Relaxed structures from a DFT study of these cases:
- tricarbonyl(trimethylenemethane)ruthenium adsorbed on a full inhibitor layer of 3-hexyne (bound by hexyne + H* → C6H11*; 2.7 per nm²) on amorphous MoO3 with 4.1 OH per nm² (a model of molybdenum's native oxide)
- the reaction Ru(tmm)(CO)3 → Ru(tmm)(CO)2* + CO (Ru(tmm)(CO)3 = tricarbonyl(trimethylenemethane)ruthenium) at a full inhibitor layer of 3-hexyne (bound by hexyne + H* → C6H11*; 2.7 per nm²) on amorphous MoO3 with 4.1 OH per nm² (a model of molybdenum's native oxide)
- the reaction O-H* + Ru(tmm)(CO)3 → O-Ru(CO)3(tmm·H)* (Ru(tmm)(CO)3 = tricarbonyl(trimethylenemethane)ruthenium) at a full inhibitor layer of 3-hexyne (bound by hexyne + H* → C6H11*; 2.7 per nm²) on amorphous MoO3 with 4.1 OH per nm² (a model of molybdenum's native oxide)
- tricarbonyl(trimethylenemethane)ruthenium adsorbed on a full inhibitor layer of 3-hexyne (bound by hexyne + H* → C6H11*; 2.7 per nm²), less one molecule per cell, on amorphous MoO3 with 4.1 OH per nm² (a model of molybdenum's native oxide)
- the reaction O-H* + Ru(tmm)(CO)3 → O-Ru(CO)3(tmm·H)* (Ru(tmm)(CO)3 = tricarbonyl(trimethylenemethane)ruthenium) at a full inhibitor layer of 3-hexyne (bound by hexyne + H* → C6H11*; 2.7 per nm²), less one molecule per cell, on amorphous MoO3 with 4.1 OH per nm² (a model of molybdenum's native oxide)
- the reaction Ru(tmm)(CO)3 → Ru(tmm)(CO)2* + CO (Ru(tmm)(CO)3 = tricarbonyl(trimethylenemethane)ruthenium) at a full inhibitor layer of 3-hexyne (bound by hexyne + H* → C6H11*; 2.7 per nm²), less one molecule per cell, on amorphous MoO3 with 4.1 OH per nm² (a model of molybdenum's native oxide)

They can include metastable forms and reference structures, such as a clean host or a free molecule. Learned potentials proposed many of the starting structures, and made any amorphous part.

A slab (C31H52Mo24O78Ru), relaxed in r2SCAN+rVV10 with the first 43 atoms held:
186
Lattice="13 0 0 -6.5 11.2583 0 0 0 32.5" pbc="T T F"
O -2.151 4.494 6
O -0.95 9.185 7.229
O 8.567 1.091 7.396
Mo -2.117 4.834 7.626
O -1.539 6.527 7.747
O 6.435 5.624 7.984
O 9.152 5.327 8.115
O -0.499 4.087 8.322
O 10.257 3.019 8.43
O 5.813 8.746 8.506
O 2.169 2.164 8.592
O 3.189 4.625 8.637
Mo -1.074 8.255 8.609
O 0.763 7.199 8.722
Mo 8.963 1.84 8.828
O 2.924 8.847 8.979
O 7.749 3.328 9.081
Mo 7.602 5.463 9.164
O -2.623 8.65 9.317
O 4.824 2.537 9.488
Mo 2.947 3.269 9.6
O 0.022 9.267 9.84
O 9.829 0.616 9.915
O -0.38 1.605 9.937
O 7.693 7.056 9.885
Mo 1.635 8.255 9.87
Mo -0.291 3.282 9.985
O -5.095 9.765 10.029
O 7.378 1.193 10.089
Mo 6.277 8.704 10.109
O -2.503 11.09 10.23
Mo 6.331 2.698 10.397
O 1.331 3.843 10.587
O 6.424 4.612 10.554
O -1.199 6.78 10.633
O 5.244 7.024 10.683
O 5.21 9.742 10.908
Mo -3.538 9.984 10.949
O 9.081 5.018 10.977
O -1.529 3.874 11.064
O 2.178 7.141 11.236
O 3.85 4.557 11.278
O 2.118 9.838 11.312
O 3.033 2.049 11.462
Mo 9.014 0.26 11.625
O 9.058 2.454 11.734
Mo 4.897 5.767 11.884
O -2.702 8.601 11.988
O 5.969 2.44 12.055
Mo 9.646 4.052 12.315
Mo -1.504 7.239 12.251
O 7.217 8.247 12.342
O -4.09 10.879 12.362
O 10.32 0.21 12.661
O 0.161 7.757 12.769
O 7.524 0.51 12.858
O -2.155 5.776 12.948
O 0.812 1.937 13.01
O 6.111 5.092 13.05
Mo 2.704 1.669 13.128
O 3.921 6.688 13.078
Mo 1.957 7.099 13.203
O 11.103 3.161 13.51
O 4.555 0.748 13.607
O 8.57 4.422 13.632
O 1.488 5.611 13.829
O 3.23 3.057 13.917
Mo 6.266 1.19 13.982
Mo 7.113 8.396 14.065
Mo -0.513 2.331 14.275
O -1.841 8.018 14.45
O 2.218 8.228 14.469
O 5.811 9.526 14.483
O 6.528 2.876 14.64
O 6.831 6.795 14.788
O -4.366 8.938 14.798
O 2.151 0.683 14.929
Mo 6.576 4.785 14.916
H 2.86 9.653 14.949
H -2.238 10.681 14.996
O 11.935 0.893 15.113
O 3.319 10.465 15.298
O 6.556 0.262 15.357
O 0.249 3.318 15.41
O 5.088 4.914 15.654
O -2.481 10.311 15.865
H 2.296 5.619 16.008
Mo -2.616 8.212 15.965
O -3.445 6.676 16.21
Mo 4.932 10.319 16.18
O -2.089 4.309 16.31
O 7.708 4.816 16.306
Mo -4.356 11.012 16.448
H -0.17 5.707 16.67
O -6.089 10.602 16.675
O 4.786 8.769 16.815
C 0.581 6.459 16.906
C 1.997 5.994 16.991
O -1.163 8.019 17.049
H 1.999 8.776 16.965
H 0.579 9.801 17.026
C 0.186 7.722 17.114
H 6.038 2.625 17.243
Mo 9.537 4.788 17.167
H 2.672 6.816 17.237
H 7.436 7.314 17.41
O -3.872 9.204 17.38
H -0.621 2.219 17.485
C 1.034 8.905 17.457
O 11.037 0.096 17.648
O 2.517 0.852 17.666
H 7.855 0.913 17.689
H 5.375 1.065 17.733
H 1.558 3.993 17.694
O 8.935 3.116 17.817
H 3.214 4.518 18.001
C 2.172 4.846 17.988
C 5.974 1.914 18.068
H 5.879 5.538 18.32
C 7.606 7.718 18.405
C 7.37 1.458 18.505
C -0.939 2 18.5
C -4.537 8.735 18.515
O -3.002 5.543 18.62
H 4.936 7 18.583
C 11.344 0.883 18.702
H 5.449 2.402 18.892
C 8.247 2.614 18.877
H 1.89 5.142 19.002
C 1.243 9.081 18.959
H -0.365 3.925 19.148
C 5.633 6.308 19.057
H -2.181 10.146 19.106
H 1.872 9.949 19.159
H 7.281 0.773 19.35
H 1.739 8.204 19.385
H 1.585 2.331 19.502
C 6.892 7.031 19.53
H 0.293 9.224 19.477
H 4.589 9.498 19.49
C -0.506 2.932 19.581
C -4.154 9.495 19.743
H -4.571 10.509 19.674
H 5.124 5.82 19.89
C -2.64 9.595 19.929
H 9.736 0.316 19.959
C 10.831 0.34 19.998
H 7.574 6.299 19.986
H -2.185 8.603 19.972
C 8.399 3.154 20.098
H 0.032 6.835 20.059
C 0.799 2.472 20.245
H 9.046 4.026 20.18
H -1.288 3.034 20.339
H 6.64 7.741 20.323
C 4.871 10.195 20.282
H 5.961 10.206 20.341
H -1.566 6.005 20.399
H -4.613 9.015 20.608
H 11.1 1.026 20.803
H 0.651 1.518 20.757
C -0.592 6.304 20.767
H -2.406 10.122 20.856
H 1.141 3.206 20.977
H 7.096 1.832 21.163
H 4.478 9.814 21.226
C 7.762 2.674 21.357
H 6.181 4.159 21.438
H 1.909 6.616 21.648
C 0.033 5.537 21.796
H 8.541 2.3 22.037
C 6.994 3.793 22.066
O 0.414 10.009 22.106
H 7.65 4.639 22.286
C 1.244 6.088 22.322
C 0.012 8.97 22.372
H -1.842 4.668 22.454
C -0.859 4.995 22.773
Ru -0.624 7.224 22.821
C -2.489 7.64 22.815
O -3.615 7.842 22.775
H 6.57 3.441 23.008
H 1.71 5.609 23.174
H -0.446 4.492 23.639
C -0.334 7.38 24.706
O -0.151 7.437 25.834

A slab (C31H52Mo24O78Ru), relaxed in r2SCAN+rVV10 with the first 43 atoms held:
186
Lattice="13 0 0 -6.5 11.2583 0 0 0 32.5" pbc="T T F"
O -2.151 4.494 6
O -0.95 9.185 7.229
O 8.567 1.091 7.396
Mo -2.117 4.834 7.626
O -1.539 6.527 7.747
O 6.435 5.624 7.984
O 9.152 5.327 8.115
O -0.499 4.087 8.322
O 10.257 3.019 8.43
O 5.813 8.746 8.506
O 2.169 2.164 8.592
O 3.189 4.625 8.637
Mo -1.074 8.255 8.609
O 0.763 7.199 8.722
Mo 8.963 1.84 8.828
O 2.924 8.847 8.979
O 7.749 3.328 9.081
Mo 7.602 5.463 9.164
O -2.623 8.65 9.317
O 4.824 2.537 9.488
Mo 2.947 3.269 9.6
O 0.022 9.267 9.84
O 9.829 0.616 9.915
O -0.38 1.605 9.937
O 7.693 7.056 9.885
Mo 1.635 8.255 9.87
Mo -0.291 3.282 9.985
O -5.095 9.765 10.029
O 7.378 1.193 10.089
Mo 6.277 8.704 10.109
O -2.503 11.09 10.23
Mo 6.331 2.698 10.397
O 1.331 3.843 10.587
O 6.424 4.612 10.554
O -1.199 6.78 10.633
O 5.244 7.024 10.683
O 5.21 9.742 10.908
Mo -3.538 9.984 10.949
O 9.081 5.018 10.977
O -1.529 3.874 11.064
O 2.178 7.141 11.236
O 3.85 4.557 11.278
O 2.118 9.838 11.312
O 3.029 2.05 11.472
Mo 9.017 0.259 11.627
O 9.052 2.452 11.731
Mo 4.905 5.762 11.883
O -2.702 8.599 11.985
O 5.967 2.437 12.055
Mo 9.641 4.049 12.314
Mo -1.504 7.237 12.252
O 7.204 8.259 12.354
O -4.09 10.879 12.363
O 10.321 0.209 12.665
O 0.161 7.746 12.781
O 7.525 0.505 12.861
O -2.155 5.774 12.949
O 0.822 1.95 13.045
Mo 2.712 1.669 13.139
O 6.114 5.094 13.055
O 3.928 6.683 13.074
Mo 1.965 7.093 13.197
O 11.092 3.155 13.505
O 4.553 0.737 13.605
O 8.566 4.421 13.628
O 1.509 5.608 13.842
O 3.251 3.053 13.926
Mo 6.263 1.19 13.978
Mo 7.102 8.4 14.079
Mo -0.518 2.356 14.29
O -1.859 8.019 14.439
O 2.259 8.232 14.445
O 5.8 9.52 14.52
O 6.527 2.874 14.636
O 6.831 6.796 14.793
O -4.376 8.944 14.814
Mo 6.584 4.779 14.927
H 2.914 9.652 14.94
O 2.177 0.686 14.961
H -2.222 10.666 15.022
O 11.957 0.912 15.132
O 3.34 10.473 15.305
O 6.549 0.275 15.361
O 0.206 3.376 15.419
O 5.093 4.916 15.658
O -2.47 10.29 15.887
H 2.278 5.716 16.011
Mo -2.632 8.197 15.958
H 0.866 9.416 16.06
O -3.468 6.661 16.202
Mo 4.942 10.351 16.211
O 7.709 4.82 16.312
O -2.286 4.079 16.407
Mo -4.339 11.006 16.474
O -6.076 10.609 16.69
O 4.779 8.822 16.894
H -0.182 5.656 16.991
C 2.003 5.963 17.042
C 0.584 6.428 17.045
O -1.182 7.955 17.027
C 0.986 8.957 17.046
C 0.179 7.705 17.059
H 2.039 8.685 17.13
H 6.689 2.234 17.161
Mo 9.511 4.862 17.289
H 7.217 7.48 17.271
H 2.679 6.763 17.356
O -3.859 9.181 17.411
H -0.533 2.233 17.483
H 1.592 3.894 17.523
O 11.031 0.171 17.639
O 2.531 0.837 17.7
H 3.26 4.384 17.809
C 2.221 4.71 17.885
H 5.355 1.494 18.047
H 5.507 3.251 17.998
H -0.428 10.326 17.963
H 1.248 10.858 17.996
C 6.071 2.317 18.055
C 0.6 9.986 18.099
H 4.889 6.633 18.158
O 8.735 3.436 18.269
H 6.121 5.382 18.292
C 7.427 7.799 18.289
C -0.98 2.106 18.465
C -4.601 8.691 18.486
O -2.747 5.716 18.564
C 11.237 1.033 18.658
C 5.6 6.167 18.842
H 1.992 4.885 18.938
H -0.419 4.059 19.047
H 0.704 9.591 19.111
H 7.461 1.302 19.338
C 6.937 2.263 19.311
C 7.959 3.353 19.39
C 6.589 7.192 19.38
H -2.031 9.205 19.445
C -0.618 3.094 19.522
H 1.452 2.429 19.625
H 5.04 5.689 19.649
H 4.362 9.731 19.612
H 9.476 0.553 19.734
H 2.218 8.025 19.676
H -4.235 10.369 19.721
C -4.176 9.276 19.791
C 10.556 0.599 19.917
H -0.149 7.33 19.886
H 6.047 7.981 19.916
H 7.239 6.716 20.123
H 6.318 2.29 20.209
H -1.454 3.254 20.208
C -2.756 8.863 20.185
C 0.624 2.642 20.303
H 8.988 4.893 20.335
H -2.676 7.777 20.251
C 8.186 4.167 20.434
C 4.551 10.486 20.379
C 2.431 7.471 20.583
H -4.887 8.965 20.558
H 5.626 10.507 20.572
H 10.716 1.351 20.691
C 0.122 6.796 20.788
H 3.479 7.34 20.823
H 0.411 1.73 20.866
H 0.945 3.415 21.003
C 1.496 6.481 21.018
H -2.482 9.297 21.148
H -0.641 6.142 21.194
H 4.04 10.175 21.291
O 0.3 10.856 21.48
H 6.444 3.793 21.621
C 7.488 4.088 21.754
C 0.617 9.798 21.787
H 7.473 5.082 22.21
H 8.139 2.093 22.306
C 1.785 5.903 22.294
Ru 1.163 8.054 22.343
H 2.819 5.74 22.571
C 8.172 3.106 22.713
H 1.06 5.234 22.742
H 9.22 3.374 22.859
C 2.588 8.652 23.465
H 7.683 3.101 23.689
C -0.174 7.865 23.697
O 3.473 8.975 24.114
O -0.991 7.711 24.484

A slab (C31H52Mo24O78Ru), relaxed in r2SCAN+rVV10 with the first 43 atoms held:
186
Lattice="13 0 0 -6.5 11.2583 0 0 0 32.5" pbc="T T F"
O -2.151 4.494 6
O -0.95 9.185 7.229
O 8.567 1.091 7.396
Mo -2.117 4.834 7.626
O -1.539 6.527 7.747
O 6.435 5.624 7.984
O 9.152 5.327 8.115
O -0.499 4.087 8.322
O 10.257 3.019 8.43
O 5.813 8.746 8.506
O 2.169 2.164 8.592
O 3.189 4.625 8.637
Mo -1.074 8.255 8.609
O 0.763 7.199 8.722
Mo 8.963 1.84 8.828
O 2.924 8.847 8.979
O 7.749 3.328 9.081
Mo 7.602 5.463 9.164
O -2.623 8.65 9.317
O 4.824 2.537 9.488
Mo 2.947 3.269 9.6
O 0.022 9.267 9.84
O 9.829 0.616 9.915
O -0.38 1.605 9.937
O 7.693 7.056 9.885
Mo 1.635 8.255 9.87
Mo -0.291 3.282 9.985
O -5.095 9.765 10.029
O 7.378 1.193 10.089
Mo 6.277 8.704 10.109
O -2.503 11.09 10.23
Mo 6.331 2.698 10.397
O 1.331 3.843 10.587
O 6.424 4.612 10.554
O -1.199 6.78 10.633
O 5.244 7.024 10.683
O 5.21 9.742 10.908
Mo -3.538 9.984 10.949
O 9.081 5.018 10.977
O -1.529 3.874 11.064
O 2.178 7.141 11.236
O 3.85 4.557 11.278
O 2.118 9.838 11.312
O 3.035 2.048 11.458
Mo 9.017 0.259 11.626
O 9.059 2.454 11.734
Mo 4.897 5.767 11.884
O -2.703 8.601 11.987
O 5.97 2.439 12.055
Mo 9.647 4.052 12.314
Mo -1.503 7.24 12.252
O 7.212 8.241 12.336
O -4.089 10.881 12.362
O 10.322 0.208 12.663
O 0.164 7.752 12.769
O 7.526 0.511 12.858
O 0.812 1.944 12.998
O -2.156 5.779 12.951
Mo 2.705 1.675 13.126
O 6.109 5.09 13.052
O 3.922 6.691 13.079
Mo 1.959 7.099 13.206
O 11.102 3.163 13.509
O 4.553 0.753 13.615
O 8.57 4.421 13.631
O 1.495 5.613 13.841
O 3.232 3.067 13.908
Mo 6.27 1.186 13.986
Mo 7.109 8.395 14.059
Mo -0.513 2.326 14.266
O -1.836 8.034 14.445
O 2.213 8.228 14.473
O 5.807 9.525 14.474
O 6.533 2.869 14.645
O 6.833 6.797 14.786
O -4.368 8.946 14.783
O 2.14 0.702 14.921
Mo 6.582 4.782 14.915
H 2.848 9.642 14.951
H -2.255 10.71 14.984
O 11.927 0.886 15.095
O 3.308 10.454 15.298
O 6.56 0.25 15.355
O 0.243 3.306 15.41
O 5.097 4.91 15.658
Mo -2.632 8.238 15.948
O -2.496 10.336 15.853
H 2.371 5.815 16.04
O -3.46 6.699 16.189
Mo 4.927 10.316 16.169
O -2.065 4.365 16.294
O 7.719 4.819 16.3
Mo -4.365 11.035 16.446
H -0.124 5.81 16.57
O -6.096 10.62 16.666
O 4.798 8.767 16.809
C 0.591 6.563 16.896
C 2.014 6.132 17.025
O -1.199 8.061 17.059
H 1.898 8.972 17.126
Mo 9.554 4.821 17.15
C 0.148 7.796 17.177
H 6.096 2.582 17.253
H 2.653 6.961 17.34
H -0.635 2.22 17.437
H 7.421 7.333 17.392
O -3.887 9.227 17.37
H 0.423 9.886 17.355
O 11.033 0.093 17.637
H 1.584 4.094 17.619
O 2.507 0.878 17.66
H 7.951 0.913 17.696
C 0.943 8.973 17.655
H 5.464 1.015 17.764
O 8.981 3.139 17.805
H 3.219 4.629 18.012
C 2.173 4.942 17.973
C 6.052 1.877 18.086
H 5.903 5.521 18.31
C 7.591 7.735 18.387
C 7.46 1.451 18.513
C -0.939 2.007 18.458
C -4.555 8.752 18.501
O -2.997 5.587 18.603
H 4.934 6.969 18.553
C 11.353 0.889 18.68
H 5.527 2.365 18.91
C 8.315 2.628 18.874
H 1.847 5.188 18.988
C 5.64 6.293 19.038
H -0.383 3.946 19.077
H -2.138 10.012 19.147
C 1.185 8.961 19.164
H 7.391 0.767 19.362
H 1.596 2.399 19.443
C -0.507 2.956 19.524
C 6.883 7.041 19.513
H 1.728 8.059 19.46
H 4.629 9.508 19.49
H 1.783 9.823 19.465
H -4.515 10.538 19.64
H 0.244 8.993 19.717
C -4.167 9.501 19.732
H 5.134 5.804 19.873
H 9.768 0.315 19.961
C 10.863 0.351 19.987
H 7.576 6.324 19.977
H -2.267 8.487 20.032
C -2.655 9.506 19.965
C 8.462 3.18 20.089
C 0.808 2.525 20.186
H 9.085 4.07 20.159
H -1.285 3.055 20.285
H 6.617 7.75 20.301
C 4.921 10.213 20.27
H 6.012 10.234 20.307
H -1.6 5.861 20.389
H 0.046 6.67 20.438
H -4.682 9.061 20.586
H 0.681 1.57 20.702
H 11.136 1.045 20.783
H 1.135 3.268 20.916
H -2.413 10.032 20.89
C -0.716 6.108 20.965
H 7.191 1.845 21.177
H 4.551 9.836 21.225
C 7.849 2.696 21.359
H 6.252 4.163 21.452
H 8.641 2.335 22.03
C -0.318 5.265 22.046
C 7.077 3.809 22.073
H -2.295 4.399 22.264
H 7.725 4.664 22.28
H 1.56 6.308 22.341
O -4.098 7.529 22.522
O 0.03 9.68 22.546
C -2.988 7.328 22.72
C -0.427 8.648 22.744
C -1.392 4.685 22.792
C 0.768 5.758 22.835
H 6.669 3.457 23.022
Ru -1.151 6.901 23.022
H -1.164 4.121 23.688
H 1.05 5.22 23.732
C -1.209 6.966 24.934
O -1.228 6.971 26.078

A slab (C24H46Mo24O75), relaxed in r2SCAN+rVV10 with the first 43 atoms held:
169
Lattice="13 0 0 -6.5 11.2583 0 0 0 30" pbc="T T F"
O -2.151 4.494 6
O -0.95 9.185 7.229
O 8.567 1.091 7.396
Mo -2.117 4.834 7.626
O -1.539 6.527 7.747
O 6.435 5.624 7.984
O 9.152 5.327 8.115
O -0.499 4.087 8.322
O 10.257 3.019 8.43
O 5.813 8.746 8.506
O 2.169 2.164 8.592
O 3.189 4.625 8.637
Mo -1.074 8.255 8.609
O 0.763 7.199 8.722
Mo 8.963 1.84 8.828
O 2.924 8.847 8.979
O 7.749 3.328 9.081
Mo 7.602 5.463 9.164
O -2.623 8.65 9.317
O 4.824 2.537 9.488
Mo 2.947 3.269 9.6
O 0.022 9.267 9.84
O 9.829 0.616 9.915
O -0.38 1.605 9.937
O 7.693 7.056 9.885
Mo 1.635 8.255 9.87
Mo -0.291 3.282 9.985
O -5.095 9.765 10.029
O 7.378 1.193 10.089
Mo 6.277 8.704 10.109
O -2.503 11.09 10.23
Mo 6.331 2.698 10.397
O 1.331 3.843 10.587
O 6.424 4.612 10.554
O -1.199 6.78 10.633
O 5.244 7.024 10.683
O 5.21 9.742 10.908
Mo -3.538 9.984 10.949
O 9.081 5.018 10.977
O -1.529 3.874 11.064
O 2.178 7.141 11.236
O 3.85 4.557 11.278
O 2.118 9.838 11.312
O 3.019 2.054 11.484
Mo 9.016 0.259 11.621
O 9.051 2.456 11.727
Mo 4.898 5.766 11.888
O -2.705 8.596 11.978
O 5.965 2.438 12.055
Mo 9.641 4.051 12.311
Mo -1.502 7.237 12.251
O 7.222 8.248 12.337
O -4.088 10.882 12.366
O 10.314 0.214 12.667
O 7.514 0.506 12.836
O 0.166 7.752 12.758
O -2.149 5.77 12.95
O 0.812 1.965 13.074
O 6.106 5.098 13.053
O 3.916 6.689 13.083
Mo 2.701 1.673 13.15
Mo 1.96 7.086 13.203
O 11.072 3.14 13.518
O 4.548 0.746 13.627
O 8.557 4.424 13.619
O 1.476 5.595 13.812
O 3.246 3.054 13.938
Mo 6.271 1.177 13.977
Mo 7.127 8.393 14.06
Mo -0.546 2.34 14.312
O -1.823 8.037 14.404
O 2.198 8.207 14.482
O 5.816 9.511 14.488
O 6.56 2.851 14.651
O 6.86 6.793 14.781
O -4.347 8.946 14.783
Mo 6.626 4.768 14.925
O 2.152 0.692 14.979
H 2.849 9.621 14.953
H -2.242 10.709 15.018
O 11.933 0.88 15.129
O 6.576 0.22 15.327
O 3.317 10.433 15.291
O 0.126 3.364 15.472
O 5.13 4.9 15.654
Mo -2.587 8.231 15.923
O -2.478 10.318 15.882
H 2.282 5.55 15.992
O -3.398 6.67 16.165
Mo 4.925 10.292 16.177
O 7.741 4.834 16.298
Mo -4.364 10.988 16.476
O 10.497 3.913 16.572
H -0.179 5.739 16.552
O -6.093 10.563 16.686
C 0.581 6.46 16.843
O 4.781 8.747 16.823
H 7.867 2.278 16.996
C 1.977 5.949 16.964
O -1.129 8.048 16.991
H 5.452 1.523 17.059
C 0.206 7.722 17.097
H 2.056 8.721 17.124
H 0.665 9.785 17.076
H 2.674 6.752 17.212
H 7.32 7.329 17.309
Mo 9.528 5.005 17.417
O -3.87 9.146 17.37
H -0.672 2.227 17.516
C 1.056 8.872 17.533
O 11.025 0.076 17.638
H 5.592 3.202 17.602
O 2.494 0.793 17.728
H 1.443 3.981 17.697
C 5.863 2.171 17.834
C 7.383 2.006 17.937
H 3.117 4.439 18.013
C 2.091 4.811 17.982
H 7.626 0.952 18.108
H 6.001 5.365 18.241
C 7.566 7.644 18.321
H 4.931 6.751 18.414
C -1.023 2.007 18.519
O -2.454 5.867 18.47
C -4.526 8.612 18.473
C 11.279 0.874 18.698
O 8.621 3.974 18.696
H 5.376 1.907 18.773
C 5.657 6.129 18.941
C 7.96 2.842 19.047
H 1.811 5.142 18.986
C 1.135 9.018 19.053
H -2.121 9.913 19.135
H -0.532 3.952 19.175
H 1.764 9.87 19.319
C 6.829 6.964 19.445
H 1.567 8.123 19.505
H 0.148 9.174 19.49
H 4.54 9.481 19.478
H 1.457 2.427 19.603
C -0.655 2.957 19.609
H 5.152 5.623 19.765
H -2.147 8.284 19.824
C -4.091 9.248 19.753
H -4.482 10.274 19.782
H 9.644 0.274 19.9
C -2.571 9.287 19.908
C 10.736 0.319 19.976
H 7.52 6.317 20.001
H 6.838 0.703 20.167
H 6.469 7.707 20.163
C 0.641 2.542 20.318
H -1.466 3.038 20.339
C 4.796 10.185 20.272
C 7.84 2.583 20.359
H 5.885 10.216 20.35
H -4.549 8.707 20.583
H 10.964 1.009 20.79
H 0.51 1.583 20.826
C 7.14 1.404 20.948
H -2.298 9.703 20.879
H 8.274 3.302 21.048
H 0.933 3.288 21.06
H 5.182 2.325 21.152
H 4.394 9.798 21.21
H 7.834 0.859 21.601
C 5.917 1.813 21.775
H 5.438 0.94 22.223
H 6.201 2.492 22.58

A slab (C31H52Mo24O78Ru), relaxed in r2SCAN+rVV10 with the first 43 atoms held:
186
Lattice="13 0 0 -6.5 11.2583 0 0 0 32.5" pbc="T T F"
O -2.151 4.494 6
O -0.95 9.185 7.229
O 8.567 1.091 7.396
Mo -2.117 4.834 7.626
O -1.539 6.527 7.747
O 6.435 5.624 7.984
O 9.152 5.327 8.115
O -0.499 4.087 8.322
O 10.257 3.019 8.43
O 5.813 8.746 8.506
O 2.169 2.164 8.592
O 3.189 4.625 8.637
Mo -1.074 8.255 8.609
O 0.763 7.199 8.722
Mo 8.963 1.84 8.828
O 2.924 8.847 8.979
O 7.749 3.328 9.081
Mo 7.602 5.463 9.164
O -2.623 8.65 9.317
O 4.824 2.537 9.488
Mo 2.947 3.269 9.6
O 0.022 9.267 9.84
O 9.829 0.616 9.915
O -0.38 1.605 9.937
O 7.693 7.056 9.885
Mo 1.635 8.255 9.87
Mo -0.291 3.282 9.985
O -5.095 9.765 10.029
O 7.378 1.193 10.089
Mo 6.277 8.704 10.109
O -2.503 11.09 10.23
Mo 6.331 2.698 10.397
O 1.331 3.843 10.587
O 6.424 4.612 10.554
O -1.199 6.78 10.633
O 5.244 7.024 10.683
O 5.21 9.742 10.908
Mo -3.538 9.984 10.949
O 9.081 5.018 10.977
O -1.529 3.874 11.064
O 2.178 7.141 11.236
O 3.85 4.557 11.278
O 2.118 9.838 11.312
O 2.998 2.048 11.491
Mo 9.016 0.26 11.627
O 9.034 2.455 11.712
Mo 4.898 5.772 11.887
O -2.693 8.591 11.979
O 5.963 2.443 12.055
Mo 9.636 4.045 12.306
Mo -1.5 7.221 12.255
O 7.261 8.291 12.338
O -4.08 10.877 12.373
O 10.311 0.208 12.678
O 0.165 7.744 12.77
O 7.525 0.519 12.853
O -2.126 5.732 12.937
O 6.146 5.146 13.02
O 3.932 6.713 13.079
Mo 2.716 1.674 13.165
O 0.82 1.944 13.164
Mo 1.999 7.186 13.213
O 11.03 3.037 13.49
O 4.564 0.755 13.618
O 8.57 4.432 13.624
O 3.264 3.07 13.926
Mo 6.276 1.225 13.975
O 1.57 5.78 14.028
Mo 7.167 8.447 14.063
O 2.304 8.448 14.337
Mo -0.568 2.371 14.354
O -1.859 7.942 14.406
O 5.908 9.611 14.482
O 6.532 2.905 14.627
O 6.856 6.851 14.774
O -4.294 8.94 14.837
Mo 6.616 4.822 14.916
O 2.25 0.691 15.015
H 2.973 9.755 14.959
H -2.154 10.657 15.023
O 11.993 0.978 15.349
O 6.583 0.305 15.353
O 0.012 3.574 15.374
O 3.441 10.532 15.382
O 5.094 4.982 15.581
Mo -2.576 8.195 15.939
O -2.38 10.271 15.891
H 0.965 9.46 16.036
H 2.356 4.308 16.178
O 7.679 4.863 16.313
O -3.383 6.645 16.328
Mo 5.025 10.353 16.277
H 2.797 6.718 16.501
Mo -4.259 10.973 16.497
O 10.141 3.743 16.699
O -5.993 10.56 16.72
O 4.929 8.744 16.755
O -1.089 7.95 16.947
H 0.037 5.683 17.017
C 0.266 7.759 17.037
C 1.022 9.04 17.044
C 0.742 6.508 17.08
C 2.51 4.695 17.185
C 2.198 6.184 17.25
H 2.073 8.817 17.233
H 5.559 1.473 17.294
H 7.307 7.444 17.307
H 5.551 3.241 17.359
O -3.77 9.143 17.416
H 3.549 4.52 17.459
Mo 9.452 5.036 17.527
H 7.884 2.261 17.692
O 2.603 0.757 17.765
H -0.547 10.33 17.781
C 5.729 2.336 17.94
H 1.88 4.12 17.862
H 1.07 10.993 17.893
O 4.599 11.135 17.894
O 0.039 2.493 18.016
C 0.488 10.082 18.013
H 2.528 6.585 18.22
H 4.907 6.897 18.169
C 7.535 7.759 18.322
H 5.939 5.485 18.365
C 7.152 2.307 18.504
C -0.97 2.651 18.497
C -4.489 8.656 18.502
O -2.325 5.567 18.65
H 4.984 2.308 18.736
O 8.325 4.408 18.879
C 5.527 6.354 18.881
H 7.284 1.399 19.097
H 0.544 9.752 19.052
H 0.255 0.095 19.176
H 3.242 8.685 19.203
H -2.224 10.259 19.251
C 4.713 11.007 19.255
H 2.612 11.15 19.338
C 7.467 3.483 19.38
H 0.834 5.129 19.357
C 6.639 7.247 19.417
H 4.892 5.989 19.69
H -2.047 8.568 19.746
H 0.211 7.464 19.807
C -4.091 9.301 19.789
H -4.573 10.282 19.848
C 5.913 11.141 19.827
H 6.197 8.101 19.945
C -2.586 9.496 19.94
C 3.415 10.726 19.942
H 7.228 6.703 20.163
C 3.196 9.225 20.151
C 0.493 4.863 20.348
H 4.173 3.635 20.531
C 6.978 3.695 20.611
H -4.494 8.704 20.606
H 2.226 9.027 20.611
H 0.738 3.866 20.693
Ru -1.654 5.491 20.699
H 5.92 1.846 20.801
C -0.131 7.16 20.791
H 3.97 8.812 20.801
H 3.399 11.251 20.899
C 10.622 3.777 21.016
H -2.351 9.82 20.955
H 7.292 4.598 21.126
H 1.418 1.129 21.182
O 10.249 2.74 21.348
C 6.022 2.799 21.324
C 0.287 5.898 21.301
C 6.182 11.08 21.293
C 4.641 3.442 21.499
C -3.099 6.373 21.505
H -0.387 7.951 21.485
H 6.742 10.165 21.525
H -0.083 1.948 21.624
C 0.494 1.032 21.759
H 5.249 11.016 21.856
H 4.719 4.396 22.025
H 3.979 2.792 22.076
O -3.912 6.875 22.154
H 6.429 2.57 22.316
C -0.426 5.477 22.482
H 0.759 0.944 22.814
H -0.224 4.488 22.878
H -0.699 6.224 23.218
